Relaxed structures from a DFT study of interstitial H in a stack of amorphous Al2O3 between Ru(0001) electrodes

They can include metastable forms and reference structures, such as a clean host or a free molecule. Learned potentials proposed many of the starting structures, and made any amorphous part.

A periodic cell (Al56HO84Ru75), relaxed in r2SCAN:
216
Lattice="9.7515 0 0 0.3751 9.7442 0 0.039 -0.5959 27.3026" pbc="T T T"
Ru 3.386 0.367 0.028
Ru 6.027 1.004 0.046
Ru 8.632 1.656 0.017
Ru 1.494 2.319 0.034
Ru 4.069 2.921 0.013
Ru 9.407 4.224 0.003
Ru 2.204 4.959 0.018
Ru 4.808 5.483 0.023
Ru 0.394 6.803 0.012
Ru 8.237 3.168 2.046
Ru 6.381 5.129 2.031
Ru 7.137 7.719 2.035
Ru 9.746 8.368 2.036
Ru 2.616 9.023 2.047
Ru 7.496 0.563 2.068
Ru 0.366 1.212 2.058
Ru 2.989 1.879 2.111
Ru 5.611 2.541 2.068
Ru 1.092 3.815 2.121
Ru 3.728 4.453 2.091
Ru 9.004 5.77 2.067
Ru 1.867 6.436 2.062
Ru 4.48 7.058 2.062
Ru 5.241 9.682 2.089
Ru 3.356 0.364 4.214
Ru 5.995 1.022 4.216
Ru 8.619 1.662 4.202
Ru 1.494 2.301 4.241
Ru 4.118 2.962 4.217
Ru 6.742 3.614 4.196
Ru 9.354 4.263 4.218
Ru 2.243 4.908 4.223
Ru 4.873 5.564 4.2
Ru 7.486 6.215 4.211
Ru 0.346 6.865 4.205
Ru 2.996 7.526 4.188
Ru 5.618 8.157 4.193
Ru 8.25 8.808 4.2
Ru 1.115 9.454 4.219
Ru 4.849 -0.07 6.316
Ru 5.63 2.523 6.341
Ru 6.364 5.122 6.327
Ru 8.989 5.773 6.349
Ru 1.845 6.442 6.322
Ru 7.48 0.592 6.35
Ru 0.349 1.228 6.378
Ru 2.979 1.88 6.407
Ru 8.25 3.176 6.368
Ru 1.091 3.828 6.383
Ru 3.735 4.484 6.352
Ru 4.485 7.069 6.362
Ru 7.1 7.715 6.378
Ru 9.736 8.37 6.362
Ru 2.6 9.033 6.37
Ru 3.343 0.346 8.439
Ru 5.924 0.972 8.4
Ru 8.603 1.606 8.438
Ru 4.132 2.997 8.408
Ru 6.699 3.623 8.376
Ru 2.249 4.936 8.406
Ru 4.867 5.592 8.398
Ru 7.496 6.232 8.428
Ru 0.357 6.858 8.428
Ru 2.94 7.473 8.396
Ru 5.577 8.176 8.43
Ru 8.255 8.789 8.397
Ru 1.14 9.441 8.408
Ru 1.488 2.301 8.458
Ru 9.372 4.3 8.451
O 4.754 -0.061 9.938
O 6.08 3.49 10.23
O 8.559 1.143 10.498
Al 2.586 4.048 10.672
Al 7.718 7.231 10.811
O 1.474 2.541 11.051
Al 9.443 2.516 11.107
O 8.825 4.212 11.105
Al 6.989 4.471 11.321
O 7.188 8.804 11.394
O 6.472 6.156 11.65
Al 5.16 -0.052 11.682
O 3.879 3.671 11.902
Al 7.787 0.498 11.982
O 1.763 5.082 11.957
Al 9.797 5.241 12.21
O 8.988 6.804 12.154
O 3.828 1.083 12.439
O 6.224 1.236 12.355
Al 2.255 1.849 12.475
O 9.028 2.007 12.79
Al 5.22 2.682 12.751
O 4.816 8.477 12.811
O 6.781 3.664 12.861
Al 5.592 6.872 13.032
O 1.515 0.409 13.202
Al 2.99 4.617 13.25
O 8.928 9.285 13.307
O 4.171 5.977 13.5
Al 3.169 -0.258 13.69
Al 8.662 7.619 13.736
O 2.263 2.971 13.81
O 9.376 4.539 13.803
Al 9.636 0.729 14.048
Al 8.071 3.235 14.091
O 6.955 7.266 14.224
O 4.758 3.205 14.418
O 2.219 5.29 14.758
O 9.897 7.047 14.923
O 3.092 8.217 14.99
O 8.409 1.701 15.103
O 3.6 0.777 15.17
Al 0.517 5.265 15.16
Al 3.522 6.427 15.23
Al 3.248 2.555 15.266
O 7.227 4.127 15.448
O 0.47 -0.055 15.573
Al 5.457 4.171 15.849
O 5.179 6.011 15.832
Al 6.536 7.401 15.993
Al 1.187 7.985 16.078
O 7.818 8.756 16.449
Al 3.748 9.287 16.384
Al 7.625 0.811 16.503
O 1.827 2.361 16.455
O 3.879 3.659 16.626
O 9.623 4.756 16.655
O 2.489 6.789 16.791
O 5.201 8.428 16.849
Al 0.798 1.057 16.915
O 6.178 1.604 16.968
Al 7.906 4.703 16.997
O 7.441 6.444 17.306
O 2.041 -0.154 17.594
O 6.263 4.135 17.704
O 0.374 8.046 17.685
O 8.991 1.204 17.753
Al 2.683 3.074 17.857
Al 8.428 7.761 18.084
H 9.519 4.203 18.281
Al 5.732 2.431 18.423
Al 2.948 6.237 18.376
Al 5.523 8.047 18.534
O 3.91 1.956 18.634
O 4.706 6.446 18.649
O 8.713 4.047 18.843
O 2.527 4.615 18.874
Al 1.447 8.749 18.948
O 1.1 2.555 19.016
Al 5.715 5.107 19.075
O 7.13 8.575 19.067
Al 8.929 2.069 19.369
O 7.007 1.635 19.588
O 2.475 7.445 19.552
O 4.773 9.122 19.647
O 9.012 6.85 19.76
O 5.285 3.622 19.904
Al 3.521 1.326 20.228
Al 1.649 3.764 20.188
O 10.007 9.194 20.151
Al 6.247 0.123 20.309
O 6.731 5.783 20.302
Al 8.564 5.26 20.413
O 2.203 0.172 20.478
Al 3.511 8.293 20.746
O 9.456 1.759 21.141
O 2.81 2.817 21.128
Al 8.923 8.073 21.089
O 7.969 3.801 21.216
O 0.606 4.779 21.2
O 4.901 0.966 21.315
Al 6.245 3.576 21.338
Al 0.76 0.335 21.606
O 4.803 7.355 21.621
O 7.639 9.238 21.639
Al 6.242 6.375 21.985
O 8.038 6.637 22.264
O 2.562 8.133 22.296
Al 8.437 2.526 22.404
O 6.561 2.377 22.624
O 5.737 4.759 22.583
O 9.9 8.747 22.603
Al 2.737 2.682 22.873
O 1.731 1.237 23.037
Al 0.642 4.741 22.992
Al 5.149 0.977 23.07
Al 4.125 7.737 23.272
Al 7.987 -0.222 23.403
O 4.282 2.429 23.632
O 9.148 3.703 23.601
O 2.206 4.193 23.58
O 3.89 -0.277 23.749
Al 1.464 7.731 23.658
O 8.714 1.328 23.759
O 0.424 6.287 23.789
O 5.792 7.238 23.889
O 6.345 0.205 24.028
Al 5.687 3.535 23.968
Al 8.453 6.579 24.024
O 3.02 6.744 24.276
Al 2.366 0.349 24.456
O 8.251 8.196 24.667
Al 8.59 2.634 25.03
O 4.751 4.736 24.992
Al 2.962 5.119 24.995
O 1.565 8.913 24.965
O 7.506 5.57 25.053
Al 6.47 8.62 25.119
O 6.835 2.962 25.174
Al 5.844 6.112 25.295
O 2.888 1.292 25.834
Ru 1.174 8.833 27.217
Ru 6.772 2.99 27.27
Ru 7.604 5.61 27.273
Ru 3.047 6.919 27.295
Ru 5.649 7.588 27.292
Ru 8.308 8.243 27.257

A periodic cell (Al56O84Ru75), relaxed in r2SCAN:
215
Lattice="9.7515 0 0 0.3751 9.7442 0 0.039 -0.5959 27.3026" pbc="T T T"
Ru 3.368 0.374 0.021
Ru 5.999 1.015 0.045
Ru 8.609 1.672 0.011
Ru 1.467 2.332 0.031
Ru 4.044 2.931 0.008
Ru 9.386 4.233 0.003
Ru 2.18 4.969 0.016
Ru 4.78 5.491 0.021
Ru 0.37 6.81 0.007
Ru 5.586 8.197 0.017
Ru 8.214 3.179 2.04
Ru 6.358 5.138 2.028
Ru 7.116 7.732 2.035
Ru 9.724 8.38 2.027
Ru 2.591 9.035 2.037
Ru 7.475 0.575 2.063
Ru 0.343 1.22 2.05
Ru 2.967 1.888 2.107
Ru 5.59 2.554 2.066
Ru 1.069 3.826 2.118
Ru 3.703 4.462 2.091
Ru 8.983 5.781 2.065
Ru 1.844 6.446 2.056
Ru 4.455 7.068 2.06
Ru 5.218 9.695 2.089
Ru 3.333 0.373 4.21
Ru 5.977 1.032 4.214
Ru 8.598 1.673 4.199
Ru 1.472 2.312 4.238
Ru 4.096 2.972 4.214
Ru 6.722 3.626 4.194
Ru 9.334 4.275 4.216
Ru 2.219 4.919 4.219
Ru 4.853 5.574 4.196
Ru 7.467 6.226 4.208
Ru 0.326 6.877 4.202
Ru 2.973 7.538 4.183
Ru 5.598 8.168 4.19
Ru 8.232 8.82 4.196
Ru 1.094 9.465 4.216
Ru 4.831 -0.061 6.312
Ru 5.612 2.536 6.337
Ru 3.713 4.497 6.349
Ru 6.342 5.132 6.322
Ru 1.825 6.452 6.321
Ru 7.462 0.604 6.351
Ru 0.33 1.239 6.375
Ru 2.96 1.885 6.4
Ru 8.23 3.187 6.366
Ru 1.073 3.839 6.382
Ru 8.971 5.783 6.356
Ru 4.464 7.079 6.357
Ru 7.081 7.723 6.376
Ru 9.718 8.38 6.366
Ru 2.58 9.042 6.369
Ru 3.329 0.355 8.436
Ru 5.909 0.984 8.397
Ru 8.586 1.616 8.431
Ru 4.1 3.005 8.394
Ru 6.687 3.631 8.373
Ru 2.238 4.946 8.408
Ru 4.844 5.603 8.396
Ru 7.478 6.243 8.417
Ru 0.336 6.867 8.431
Ru 2.923 7.48 8.395
Ru 5.561 8.179 8.425
Ru 8.23 8.799 8.401
Ru 1.123 9.455 8.408
Ru 1.484 2.309 8.457
Ru 9.353 4.312 8.455
O 4.767 -0.063 9.919
O 6.213 3.497 10.239
O 8.609 1.175 10.475
Al 2.665 4.011 10.678
Al 7.8 7.233 10.833
O 1.537 2.512 11.035
Al 9.507 2.515 11.139
O 8.903 4.214 11.089
O 7.265 8.832 11.319
Al 7.074 4.463 11.374
O 6.553 6.155 11.643
Al 5.213 -0.052 11.665
O 3.974 3.665 11.883
O 1.835 5.06 11.925
Al 7.852 0.515 11.984
Al 9.876 5.236 12.218
O 9.058 6.798 12.153
O 6.275 1.238 12.326
O 3.872 1.056 12.419
Al 2.294 1.806 12.481
O 9.089 1.965 12.785
Al 5.288 2.677 12.778
O 4.9 8.462 12.779
O 6.859 3.653 12.897
Al 5.656 6.858 13.042
O 1.564 0.376 13.212
Al 3.065 4.605 13.242
O 8.965 9.262 13.293
O 4.241 5.957 13.477
Al 3.24 -0.287 13.692
O 2.338 2.963 13.778
O 9.437 4.518 13.787
Al 8.71 7.603 13.756
Al 9.68 0.687 14.068
Al 8.123 3.237 14.168
O 7.01 7.236 14.23
O 4.827 3.186 14.428
O 2.266 5.302 14.711
O 9.945 7.041 14.918
O 3.202 8.194 14.961
O 8.432 1.652 15.091
O 3.656 0.759 15.161
Al 0.573 5.258 15.157
Al 3.57 6.417 15.224
Al 3.298 2.534 15.258
O 7.318 4.091 15.536
O 0.505 -0.09 15.592
O 5.225 5.99 15.822
Al 5.525 4.151 15.899
Al 6.581 7.333 16.025
Al 1.171 7.958 16.136
O 1.855 2.315 16.407
Al 3.781 9.263 16.379
Al 7.633 0.769 16.509
O 7.845 8.706 16.464
O 3.871 3.668 16.588
O 9.728 4.759 16.643
O 2.51 6.796 16.776
Al 0.821 1.047 16.945
O 5.233 8.401 16.856
O 6.185 1.567 16.963
Al 8.07 4.603 17.145
O 7.475 6.38 17.356
O 2.058 -0.187 17.6
O 8.987 1.175 17.74
O 6.202 4.098 17.685
O 0.377 8.021 17.734
Al 2.668 3.079 17.812
Al 8.431 7.713 18.131
Al 5.724 2.416 18.412
Al 2.937 6.23 18.373
Al 5.52 8.032 18.545
O 3.902 1.954 18.607
O 4.696 6.437 18.653
O 2.531 4.602 18.848
O 8.532 3.962 18.86
O 1.117 2.503 18.955
Al 5.704 5.082 19.047
Al 1.453 8.748 18.983
O 7.126 8.552 19.1
Al 8.891 2.175 19.277
O 6.967 1.629 19.584
O 2.473 7.426 19.571
O 4.753 9.11 19.647
O 8.983 6.813 19.795
O 5.263 3.621 19.921
Al 1.613 3.743 20.115
Al 3.496 1.32 20.195
Al 8.554 5.145 20.244
O 9.99 9.149 20.187
Al 6.235 0.135 20.309
O 6.704 5.766 20.295
O 2.175 0.157 20.48
Al 3.504 8.286 20.758
O 9.414 1.796 21.096
O 2.773 2.808 21.092
Al 8.873 8.05 21.11
O 0.598 4.75 21.157
O 4.859 0.956 21.315
Al 6.229 3.622 21.342
O 7.948 3.89 21.335
Al 0.698 0.364 21.566
O 7.257 -0.456 21.652
O 4.808 7.383 21.666
Al 6.234 6.369 21.929
O 7.946 6.762 22.332
O 2.554 8.104 22.32
Al 8.419 2.542 22.392
O 6.517 2.401 22.63
O 5.695 4.795 22.61
O 9.876 8.766 22.635
Al 2.703 2.701 22.829
Al 0.605 4.76 22.94
O 1.687 1.262 23.027
Al 5.118 0.995 23.055
Al 4.095 7.75 23.302
Al 7.952 -0.209 23.401
O 2.179 4.22 23.549
O 4.235 2.442 23.632
O 9.158 3.703 23.622
Al 1.422 7.757 23.657
O 3.856 -0.255 23.769
O 8.676 1.343 23.759
O 0.387 6.301 23.775
O 6.311 0.232 24.04
Al 5.651 3.538 23.954
Al 8.42 6.624 24.041
O 5.728 7.292 23.995
O 2.987 6.773 24.347
Al 2.328 0.381 24.436
O 8.221 8.233 24.735
Al 8.562 2.653 25.006
O 4.718 4.733 25.016
Al 2.924 5.115 24.965
O 1.539 8.937 24.985
O 7.494 5.597 25.083
Al 6.413 8.645 25.114
O 6.807 2.99 25.181
Al 5.819 6.105 25.306
O 2.856 1.296 25.845
Ru 8.281 8.252 27.237
Ru 1.155 8.846 27.204
Ru 6.749 3.003 27.265
Ru 7.58 5.623 27.276
Ru 3.027 6.929 27.28

A periodic cell (Al56O84Ru75), relaxed in HSE06:
215
Lattice="9.7515 0 0 0.3751 9.7442 0 0.039 -0.5959 27.3026" pbc="T T T"
Ru 6.707 3.616 -0.002
Ru 4.777 5.51 0.027
Ru 7.52 6.254 0.024
Ru 2.979 7.54 0.042
Ru 8.231 8.867 0.015
Ru 3.353 0.4 0.073
Ru 5.981 1.009 0.108
Ru 8.577 1.687 0.06
Ru 1.474 2.332 0.095
Ru 4.015 2.928 0.07
Ru 9.36 4.237 0.051
Ru 2.162 4.994 0.093
Ru 0.349 6.8 0.071
Ru 5.522 8.225 0.083
Ru 6.336 5.15 2.042
Ru 7.47 0.587 2.092
Ru 0.322 1.23 2.081
Ru 2.96 1.905 2.146
Ru 5.573 2.57 2.1
Ru 8.201 3.19 2.062
Ru 3.702 4.478 2.113
Ru 8.961 5.788 2.095
Ru 1.83 6.457 2.086
Ru 4.448 7.071 2.084
Ru 7.086 7.743 2.065
Ru 9.711 8.381 2.077
Ru 2.569 9.051 2.07
Ru 5.204 9.684 2.088
Ru 1.05 3.832 2.151
Ru 3.314 0.379 4.205
Ru 5.971 1.046 4.21
Ru 8.591 1.68 4.203
Ru 1.469 2.315 4.246
Ru 4.089 2.978 4.219
Ru 6.71 3.633 4.191
Ru 9.315 4.283 4.22
Ru 2.207 4.924 4.216
Ru 4.847 5.586 4.202
Ru 7.457 6.231 4.216
Ru 0.31 6.875 4.207
Ru 2.968 7.544 4.187
Ru 5.584 8.167 4.203
Ru 8.219 8.826 4.202
Ru 1.082 9.478 4.223
Ru 4.819 -0.054 6.279
Ru 7.448 0.609 6.33
Ru 5.611 2.54 6.319
Ru 8.217 3.19 6.35
Ru 3.701 4.5 6.33
Ru 6.335 5.128 6.306
Ru 8.966 5.786 6.336
Ru 1.815 6.447 6.297
Ru 4.452 7.078 6.342
Ru 9.716 8.377 6.343
Ru 0.317 1.247 6.357
Ru 2.954 1.883 6.38
Ru 1.066 3.84 6.36
Ru 7.071 7.719 6.358
Ru 2.571 9.047 6.353
Ru 5.879 0.966 8.344
Ru 4.104 3.007 8.341
Ru 6.671 3.638 8.344
Ru 4.832 5.597 8.345
Ru 2.929 7.473 8.339
Ru 8.233 8.801 8.339
Ru 3.356 0.343 8.372
Ru 8.593 1.605 8.397
Ru 1.464 2.312 8.411
Ru 9.352 4.325 8.407
Ru 2.235 4.941 8.367
Ru 7.482 6.233 8.374
Ru 0.315 6.858 8.375
Ru 5.54 8.206 8.369
Ru 1.09 9.464 8.358
O 4.776 -0.07 9.883
O 6.189 3.496 10.206
O 8.649 1.115 10.441
Al 2.644 4.021 10.64
Al 7.782 7.189 10.775
O 1.547 2.499 11.015
Al 9.516 2.478 11.087
O 8.901 4.173 11.077
Al 7.074 4.43 11.341
O 7.276 8.788 11.312
Al 5.242 -0.077 11.616
O 6.557 6.121 11.638
Al 7.871 0.475 11.935
O 3.94 3.62 11.876
O 1.831 5.039 11.94
O 9.054 6.76 12.124
Al 9.865 5.199 12.188
O 6.302 1.213 12.286
O 3.92 1.058 12.436
Al 2.344 1.826 12.45
Al 5.291 2.639 12.747
O 4.913 8.451 12.741
O 9.095 1.941 12.754
O 6.862 3.627 12.889
Al 5.667 6.849 13.006
O 1.611 0.381 13.183
Al 3.072 4.576 13.23
O 8.994 9.237 13.264
O 4.257 5.935 13.463
Al 3.281 -0.285 13.664
Al 8.719 7.575 13.706
O 2.343 2.937 13.794
O 9.435 4.49 13.776
Al 9.721 0.664 14.003
Al 8.14 3.2 14.141
O 7.019 7.222 14.217
O 4.834 3.172 14.414
O 2.304 5.263 14.734
O 9.963 7.005 14.877
O 3.273 8.17 14.916
O 8.524 1.63 15.088
Al 0.591 5.225 15.119
O 3.665 0.727 15.179
Al 3.32 2.498 15.248
Al 3.608 6.401 15.18
O 0.542 -0.145 15.547
O 7.326 4.016 15.579
O 5.248 5.951 15.815
Al 5.542 4.138 15.872
Al 6.625 7.313 16.008
Al 1.165 7.905 16.106
O 1.874 2.316 16.432
O 7.929 8.661 16.435
Al 3.816 9.184 16.356
Al 7.737 0.712 16.472
O 3.956 3.556 16.62
O 9.746 4.765 16.616
O 2.559 6.826 16.751
Al 0.881 0.981 16.863
O 6.242 1.442 16.863
O 5.279 8.358 16.88
Al 8.103 4.589 17.146
O 7.501 6.356 17.342
O 2.112 -0.192 17.591
O 0.434 8.001 17.729
O 9.089 1.197 17.755
Al 2.685 3.09 17.823
O 6.192 4.008 17.803
Al 8.488 7.676 18.122
Al 5.643 2.298 18.194
Al 2.989 6.267 18.347
O 4.732 6.369 18.619
Al 5.621 7.91 18.552
O 3.908 1.97 18.663
O 8.632 3.955 18.838
O 2.551 4.65 18.816
O 1.255 2.573 19.02
O 7.206 8.576 19.028
Al 1.521 8.731 18.975
Al 9.23 2.274 19.223
Al 5.649 5.002 19.168
O 6.635 1.666 19.622
O 2.563 7.44 19.58
O 9.026 6.806 19.791
O 4.908 8.925 19.773
O 5.049 3.811 20.242
Al 1.675 3.887 20.155
Al 8.511 5.135 20.243
O 6.747 5.853 20.219
O 10.071 9.155 20.169
Al 6.139 0.013 20.284
Al 3.433 1.479 20.286
O 2.267 0.168 20.527
Al 3.577 8.245 20.849
O 9.428 1.824 21.05
Al 6.263 2.86 20.951
Al 8.908 8.075 21.088
O 2.707 2.89 21.175
O 7.784 3.796 21.204
O 0.537 4.762 21.177
O 4.843 1.044 21.31
O 7.281 -0.42 21.579
Al 0.728 0.376 21.572
Al 6.308 6.232 21.891
O 4.889 7.314 21.854
O 7.962 6.8 22.331
O 2.596 8.052 22.349
Al 8.433 2.612 22.381
O 6.501 2.386 22.635
O 9.896 8.812 22.603
Al 2.654 2.733 22.912
Al 0.604 4.808 22.969
Al 5.03 0.95 23.083
O 1.656 1.286 23.055
O 5.961 5.075 23.181
Al 7.953 -0.155 23.352
Al 4.13 7.748 23.45
O 4.218 2.448 23.612
O 9.118 3.77 23.583
O 2.149 4.25 23.611
O 3.784 -0.214 23.744
O 8.663 1.406 23.727
Al 1.46 7.777 23.687
O 0.406 6.354 23.754
Al 5.668 3.456 23.921
O 6.29 0.204 23.968
Al 8.469 6.719 24.046
O 2.971 6.769 24.419
Al 2.288 0.41 24.493
O 5.616 7.438 24.455
O 8.283 8.325 24.703
Al 5.945 5.793 24.928
Al 8.56 2.705 25.022
O 1.525 8.949 25.006
Al 2.889 5.126 25.076
O 6.818 3.062 25.189
O 4.639 4.612 25.163
O 7.663 5.731 25.206
Al 6.559 8.761 25.237
O 2.84 1.32 25.885
Ru 1.129 8.865 27.276

A periodic cell (Al56HO84Ru75), relaxed in HSE06:
216
Lattice="9.7515 0 0 0.3751 9.7442 0 0.039 -0.5959 27.3026" pbc="T T T"
Ru 9.469 4.176 0.036
Ru 4.869 5.427 0.04
Ru 7.625 6.185 0.001
Ru 0.463 6.752 0.045
Ru 3.07 7.489 0.004
Ru 5.686 8.159 0.03
Ru 3.434 0.35 0.066
Ru 6.114 0.973 0.082
Ru 8.676 1.637 0.056
Ru 1.585 2.276 0.081
Ru 4.123 2.877 0.059
Ru 2.262 4.926 0.067
Ru 6.444 5.093 2.035
Ru 7.201 7.688 2.046
Ru 9.81 8.328 2.045
Ru 2.68 8.988 2.048
Ru 7.561 0.529 2.077
Ru 0.43 1.173 2.067
Ru 3.057 1.843 2.129
Ru 5.68 2.508 2.08
Ru 8.303 3.136 2.054
Ru 1.157 3.777 2.139
Ru 3.797 4.417 2.102
Ru 9.076 5.732 2.069
Ru 1.931 6.401 2.059
Ru 4.55 7.021 2.061
Ru 5.305 9.647 2.096
Ru 3.414 0.332 4.198
Ru 6.067 0.983 4.196
Ru 8.688 1.623 4.184
Ru 1.565 2.252 4.228
Ru 4.181 2.929 4.206
Ru 6.812 3.572 4.177
Ru 9.413 4.237 4.199
Ru 2.321 4.871 4.207
Ru 4.937 5.537 4.187
Ru 7.565 6.183 4.191
Ru 0.409 6.82 4.19
Ru 3.079 7.484 4.165
Ru 5.681 8.112 4.177
Ru 8.317 8.771 4.182
Ru 1.19 9.415 4.204
Ru 4.915 -0.11 6.273
Ru 7.543 0.556 6.316
Ru 0.409 1.187 6.34
Ru 5.703 2.467 6.301
Ru 8.333 3.129 6.323
Ru 1.166 3.788 6.349
Ru 3.807 4.456 6.316
Ru 6.44 5.09 6.279
Ru 9.052 5.732 6.304
Ru 1.916 6.395 6.286
Ru 4.552 7.026 6.345
Ru 7.163 7.669 6.342
Ru 9.812 8.333 6.318
Ru 2.669 8.989 6.327
Ru 3.037 1.839 6.38
Ru 5.969 0.903 8.337
Ru 4.242 2.988 8.336
Ru 6.753 3.598 8.287
Ru 2.282 4.875 8.34
Ru 2.982 7.459 8.327
Ru 8.317 8.747 8.32
Ru 1.211 9.386 8.334
Ru 3.428 0.281 8.356
Ru 8.665 1.574 8.395
Ru 1.505 2.271 8.399
Ru 9.475 4.26 8.375
Ru 5.009 5.453 8.371
Ru 7.569 6.227 8.369
Ru 0.442 6.808 8.354
Ru 5.649 8.174 8.365
O 4.762 -0.095 9.887
O 5.758 3.982 9.991
O 8.505 1.149 10.455
Al 2.472 4.068 10.643
Al 7.63 7.257 10.783
O 1.388 2.555 11.039
Al 9.354 2.54 11.061
O 8.695 4.227 11.077
Al 6.843 4.541 11.247
O 7.125 8.818 11.407
Al 5.093 -0.053 11.647
O 6.391 6.217 11.666
Al 7.718 0.525 11.944
O 3.751 3.66 11.897
O 1.653 5.094 11.94
O 8.905 6.829 12.135
Al 9.681 5.255 12.172
O 6.139 1.272 12.261
O 3.759 1.106 12.443
Al 2.194 1.904 12.471
Al 5.099 2.668 12.747
O 8.919 2.03 12.752
O 6.654 3.668 12.756
O 4.724 8.503 12.799
Al 5.505 6.907 13.045
O 1.442 0.465 13.202
Al 2.881 4.648 13.236
O 8.854 9.317 13.288
O 4.087 5.987 13.501
Al 3.083 -0.229 13.688
Al 8.569 7.651 13.704
O 2.194 3.001 13.833
O 9.273 4.558 13.77
Al 9.552 0.763 14.033
Al 7.962 3.254 14.018
O 6.867 7.324 14.243
O 4.7 3.185 14.419
O 2.115 5.332 14.746
O 9.794 7.072 14.908
O 2.992 8.228 14.987
O 8.322 1.74 15.07
Al 0.41 5.29 15.126
O 3.521 0.772 15.182
Al 3.433 6.441 15.234
Al 3.19 2.557 15.275
O 7.124 4.178 15.374
O 0.383 -0.03 15.566
Al 5.374 4.191 15.828
O 5.093 6.035 15.831
Al 6.443 7.458 16.014
Al 1.094 7.999 16.064
Al 3.648 9.277 16.393
Al 7.588 0.871 16.511
O 1.804 2.351 16.489
O 7.723 8.817 16.509
O 3.832 3.663 16.623
O 9.512 4.777 16.623
O 2.423 6.808 16.812
Al 0.754 1.059 16.919
Al 7.802 4.776 16.907
O 5.116 8.452 16.862
O 6.16 1.669 17
O 7.354 6.498 17.318
O 1.934 -0.18 17.608
O 8.963 1.261 17.74
O 6.245 4.189 17.692
O 10.007 8.033 17.662
Al 2.681 3.049 17.889
Al 8.307 7.832 18.104
H 9.466 4.296 18.247
Al 2.91 6.229 18.392
Al 5.732 2.486 18.458
Al 5.389 8.134 18.578
O 3.922 1.963 18.667
O 4.665 6.477 18.688
O 8.762 4.09 18.913
O 2.521 4.596 18.882
Al 1.333 8.661 18.925
O 1.117 2.529 19.042
Al 5.731 5.167 19.08
O 6.996 8.659 19.13
Al 8.99 2.149 19.359
O 4.406 9.115 19.537
O 7.104 1.735 19.59
O 2.345 7.385 19.585
O 8.972 6.919 19.792
O 5.328 3.664 19.905
Al 3.548 1.132 20.189
Al 1.686 3.732 20.223
O 10 9.247 20.161
O 6.74 5.796 20.34
Al 6.489 0.257 20.37
Al 8.6 5.289 20.414
O 2.203 0.138 20.766
Al 3.405 8.216 20.802
O 2.841 2.757 21.134
O 5.009 0.859 21.236
O 9.457 1.833 21.163
O 0.658 4.794 21.221
Al 8.998 8.088 21.163
O 7.998 3.888 21.29
Al 6.275 3.67 21.352
O 4.854 7.421 21.631
O 7.394 -0.442 21.689
Al 0.718 0.432 21.682
Al 6.267 6.418 22.017
O 8.063 6.704 22.312
Al 8.441 2.581 22.437
O 2.572 7.828 22.359
O 6.568 2.403 22.595
O 5.748 4.797 22.629
O 9.976 8.782 22.655
Al 2.756 2.684 22.874
Al 5.147 0.931 23.021
Al 0.688 4.761 23.013
O 1.694 1.301 23.147
Al 4.138 7.692 23.312
Al 8.023 -0.197 23.457
O 4.31 2.396 23.605
O 9.194 3.728 23.635
O 2.264 4.219 23.587
O 3.848 -0.287 23.683
O 8.712 1.367 23.782
O 0.447 6.289 23.847
Al 1.503 7.712 23.757
O 5.814 7.23 23.926
O 6.335 0.178 24.014
Al 5.707 3.508 23.98
Al 8.478 6.598 24.069
Al 2.389 0.37 24.498
O 3.09 6.767 24.493
O 8.289 8.219 24.718
O 1.601 8.926 25.026
Al 8.622 2.675 25.058
O 4.793 4.699 25.053
Al 2.999 5.081 25.054
O 7.55 5.591 25.112
O 6.865 2.966 25.19
Al 6.499 8.619 25.154
Al 5.874 6.098 25.331
O 2.983 1.246 25.892
Ru 6.834 2.957 27.292
Ru 8.351 8.213 27.288
Ru 1.251 8.811 27.267
